Relaxed structures: Nb4AlSnC2

In Nb4AlSnC2, one C atom in 8 was replaced by B, Si or Ge. All runs used one cell of 32 atoms, in which the atoms and the lattice relaxed.

Nb4AlSnC2 (P-6m2), relaxed in r2SCAN (VASP):
{"group": "P-6m2", "cell": {"a": 3.177, "c": 13.921}, "sites": [["Al", "1a", 0, 0, 0], ["C", "2i", "2/3", "1/3", 0.2448], ["Nb", "2g", 0, 0, 0.3307], ["Nb", "2h", "1/3", "2/3", 0.1588], ["Sn", "1d", "1/3", "2/3", 0.5]]}

Nb4AlSnC2 (P-6m2), relaxed in PBEsol (GPAW):
{"group": "P-6m2", "cell": {"a": 3.151, "c": 13.847}, "sites": [["Al", "1a", 0, 0, 0], ["C", "2i", "2/3", "1/3", 0.2451], ["Nb", "2g", 0, 0, 0.331], ["Nb", "2h", "1/3", "2/3", 0.1594], ["Sn", "1d", "1/3", "2/3", 0.5]]}

Nb4AlSnC2 (P-6m2), relaxed in BEEF-vdW (VASP):
{"group": "P-6m2", "cell": {"a": 3.183, "c": 14.001}, "sites": [["Al", "1a", 0, 0, 0], ["C", "2i", "2/3", "1/3", 0.2441], ["Nb", "2g", 0, 0, 0.3296], ["Nb", "2h", "1/3", "2/3", 0.1584], ["Sn", "1d", "1/3", "2/3", 0.5]]}

B substituting for C in Nb4AlSnC2 (P-6m2), 1 in 8, relaxed in r2SCAN (VASP):
{"group": "P3m1", "cell": {"a": 6.362, "c": 13.933}, "sites": [["Al", "1c", "2/3", "1/3", 0.999], ["Al", "3d", 0.1676, 0.3352, 0.9997], ["B", "1a", 0, 0, 0.245], ["C", "1a", 0, 0, 0.7551], ["C", "3d", 0.5, 0.0001, 0.755], ["C", "3d", 0.5003, 0.0005, 0.2449], ["Nb", "1b", "1/3", "2/3", 0.1591], ["Nb", "1b", "1/3", "2/3", 0.8405], ["Nb", "1c", "2/3", "1/3", 0.3309], ["Nb", "1c", "2/3", "1/3", 0.669], ["Nb", "3d", 0.1666, 0.3332, 0.6692], ["Nb", "3d", 0.1686, 0.3372, 0.3328], ["Nb", "3d", 0.3333, 0.1667, 0.8409], ["Nb", "3d", 0.3367, 0.1683, 0.1572], ["Sn", "1b", "1/3", "2/3", 0.5012], ["Sn", "3d", 0.3335, 0.1668, 0.5003]]}

B substituting for C in Nb4AlSnC2 (P-6m2), 1 in 8, relaxed in PBEsol (GPAW):
{"group": "P3m1", "cell": {"a": 6.312, "c": 13.854}, "sites": [["Al", "1c", "2/3", "1/3", 0.9989], ["Al", "3d", 0.1673, 0.3347, 0.9998], ["B", "1a", 0, 0, 0.2454], ["C", "1a", 0, 0, 0.7547], ["C", "3d", 0.5, 0.0001, 0.7547], ["C", "3d", 0.5002, 0.0004, 0.2452], ["Nb", "1b", "1/3", "2/3", 0.1597], ["Nb", "1b", "1/3", "2/3", 0.84], ["Nb", "1c", "2/3", "1/3", 0.3311], ["Nb", "1c", "2/3", "1/3", 0.6687], ["Nb", "3d", 0.1666, 0.3332, 0.6689], ["Nb", "3d", 0.169, 0.338, 0.3331], ["Nb", "3d", 0.3333, 0.1667, 0.8403], ["Nb", "3d", 0.3373, 0.1687, 0.1579], ["Sn", "1b", "1/3", "2/3", 0.5013], ["Sn", "3d", 0.3334, 0.1667, 0.5002]]}

B substituting for C in Nb4AlSnC2 (P-6m2), 1 in 8, relaxed in BEEF-vdW (VASP):
{"group": "P3m1", "cell": {"a": 6.374, "c": 14.013}, "sites": [["Al", "1c", "2/3", "1/3", 0.9989], ["Al", "3d", 0.1674, 0.3349, 0.9997], ["B", "1a", 0, 0, 0.2444], ["C", "1a", 0, 0, 0.7558], ["C", "3d", 0.5, 0.0001, 0.7557], ["C", "3d", 0.5002, 0.0005, 0.2441], ["Nb", "1b", "1/3", "2/3", 0.1586], ["Nb", "1b", "1/3", "2/3", 0.841], ["Nb", "1c", "2/3", "1/3", 0.3299], ["Nb", "1c", "2/3", "1/3", 0.67], ["Nb", "3d", 0.1666, 0.3332, 0.6703], ["Nb", "3d", 0.1689, 0.3377, 0.3318], ["Nb", "3d", 0.3333, 0.1667, 0.8413], ["Nb", "3d", 0.3369, 0.1684, 0.1568], ["Sn", "1b", "1/3", "2/3", 0.5013], ["Sn", "3d", 0.3335, 0.1667, 0.5002]]}

Si substituting for C in Nb4AlSnC2 (P-6m2), 1 in 8, relaxed in r2SCAN (VASP):
{"group": "P3m1", "cell": {"a": 6.452, "c": 13.883}, "sites": [["Al", "1c", "2/3", "1/3", 0.9953], ["Al", "3d", 0.1711, 0.3421, 0.9982], ["C", "1a", 0, 0, 0.7558], ["C", "3d", 0.5009, 0.0018, 0.244], ["C", "3d", 0.501, 0.002, 0.7548], ["Nb", "1b", "1/3", "2/3", 0.1593], ["Nb", "1b", "1/3", "2/3", 0.838], ["Nb", "1c", "2/3", "1/3", 0.3284], ["Nb", "1c", "2/3", "1/3", 0.6698], ["Nb", "3d", 0.166, 0.3319, 0.6704], ["Nb", "3d", 0.1816, 0.3633, 0.3376], ["Nb", "3d", 0.3334, 0.1667, 0.8405], ["Nb", "3d", 0.3517, 0.1759, 0.1522], ["Si", "1a", 0, 0, 0.2483], ["Sn", "1b", "1/3", "2/3", 0.5078], ["Sn", "3d", 0.3348, 0.1674, 0.5014]]}

Si substituting for C in Nb4AlSnC2 (P-6m2), 1 in 8, relaxed in PBEsol (GPAW):
{"group": "P3m1", "cell": {"a": 6.398, "c": 13.815}, "sites": [["Al", "1c", "2/3", "1/3", 0.9947], ["Al", "3d", 0.17, 0.34, 0.9983], ["C", "1a", 0, 0, 0.7553], ["C", "3d", 0.5005, 0.0011, 0.2444], ["C", "3d", 0.5007, 0.0014, 0.7545], ["Nb", "1b", "1/3", "2/3", 0.1598], ["Nb", "1b", "1/3", "2/3", 0.8378], ["Nb", "1c", "2/3", "1/3", 0.329], ["Nb", "1c", "2/3", "1/3", 0.6696], ["Nb", "3d", 0.1661, 0.3322, 0.6702], ["Nb", "3d", 0.1817, 0.3634, 0.338], ["Nb", "3d", 0.3333, 0.1666, 0.8396], ["Nb", "3d", 0.3534, 0.1767, 0.1528], ["Si", "1a", 0, 0, 0.2483], ["Sn", "1b", "1/3", "2/3", 0.5077], ["Sn", "3d", 0.3347, 0.1674, 0.5014]]}

Si substituting for C in Nb4AlSnC2 (P-6m2), 1 in 8, relaxed in BEEF-vdW (VASP):
{"group": "P3m1", "cell": {"a": 6.463, "c": 13.973}, "sites": [["Al", "1c", "2/3", "1/3", 0.9949], ["Al", "3d", 0.1702, 0.3404, 0.9982], ["C", "1a", 0, 0, 0.7563], ["C", "3d", 0.5007, 0.0013, 0.2432], ["C", "3d", 0.5009, 0.0017, 0.7556], ["Nb", "1b", "1/3", "2/3", 0.1587], ["Nb", "1b", "1/3", "2/3", 0.8388], ["Nb", "1c", "2/3", "1/3", 0.3275], ["Nb", "1c", "2/3", "1/3", 0.6709], ["Nb", "3d", 0.1661, 0.3322, 0.6716], ["Nb", "3d", 0.1817, 0.3634, 0.3364], ["Nb", "3d", 0.3333, 0.1666, 0.8407], ["Nb", "3d", 0.3522, 0.1761, 0.1519], ["Si", "1a", 0, 0, 0.2476], ["Sn", "1b", "1/3", "2/3", 0.5079], ["Sn", "3d", 0.3346, 0.1673, 0.5014]]}

Ge substituting for C in Nb4AlSnC2 (P-6m2), 1 in 8, relaxed in r2SCAN (VASP):
{"group": "P3m1", "cell": {"a": 6.466, "c": 13.902}, "sites": [["Al", "1c", "2/3", "1/3", 0.994], ["Al", "3d", 0.171, 0.3421, 0.9977], ["C", "1a", 0, 0, 0.7558], ["C", "3d", 0.5007, 0.0014, 0.2435], ["C", "3d", 0.5011, 0.0023, 0.7548], ["Ge", "1a", 0, 0, 0.2504], ["Nb", "1b", "1/3", "2/3", 0.1584], ["Nb", "1b", "1/3", "2/3", 0.8375], ["Nb", "1c", "2/3", "1/3", 0.3276], ["Nb", "1c", "2/3", "1/3", 0.6702], ["Nb", "3d", 0.1658, 0.3316, 0.6708], ["Nb", "3d", 0.1861, 0.3723, 0.3393], ["Nb", "3d", 0.3332, 0.1666, 0.8401], ["Nb", "3d", 0.3551, 0.1775, 0.1507], ["Sn", "1b", "1/3", "2/3", 0.5101], ["Sn", "3d", 0.3349, 0.1675, 0.5018]]}

Ge substituting for C in Nb4AlSnC2 (P-6m2), 1 in 8, relaxed in PBEsol (GPAW):
{"group": "P3m1", "cell": {"a": 6.411, "c": 13.828}, "sites": [["Al", "1c", "2/3", "1/3", 0.9935], ["Al", "3d", 0.1702, 0.3403, 0.9979], ["C", "1a", 0, 0, 0.7552], ["C", "3d", 0.5004, 0.0008, 0.2442], ["C", "3d", 0.5008, 0.0016, 0.7544], ["Ge", "1a", 0, 0, 0.2498], ["Nb", "1b", "1/3", "2/3", 0.1595], ["Nb", "1b", "1/3", "2/3", 0.8374], ["Nb", "1c", "2/3", "1/3", 0.3285], ["Nb", "1c", "2/3", "1/3", 0.6698], ["Nb", "3d", 0.166, 0.332, 0.6704], ["Nb", "3d", 0.1853, 0.3705, 0.3397], ["Nb", "3d", 0.3332, 0.1666, 0.8392], ["Nb", "3d", 0.3569, 0.1785, 0.1514], ["Sn", "1b", "1/3", "2/3", 0.5096], ["Sn", "3d", 0.3349, 0.1674, 0.5017]]}

Ge substituting for C in Nb4AlSnC2 (P-6m2), 1 in 8, relaxed in BEEF-vdW (VASP):
{"group": "P3m1", "cell": {"a": 6.48, "c": 13.985}, "sites": [["Al", "1c", "2/3", "1/3", 0.9935], ["Al", "3d", 0.1705, 0.3409, 0.9978], ["C", "1a", 0, 0, 0.7563], ["C", "3d", 0.5005, 0.0011, 0.243], ["C", "3d", 0.501, 0.002, 0.7555], ["Ge", "1a", 0, 0, 0.2494], ["Nb", "1b", "1/3", "2/3", 0.1583], ["Nb", "1b", "1/3", "2/3", 0.8382], ["Nb", "1c", "2/3", "1/3", 0.3268], ["Nb", "1c", "2/3", "1/3", 0.6712], ["Nb", "3d", 0.166, 0.3319, 0.6719], ["Nb", "3d", 0.1859, 0.3718, 0.3383], ["Nb", "3d", 0.3331, 0.1666, 0.8403], ["Nb", "3d", 0.3561, 0.1781, 0.1503], ["Sn", "1b", "1/3", "2/3", 0.51], ["Sn", "3d", 0.3348, 0.1674, 0.5017]]}
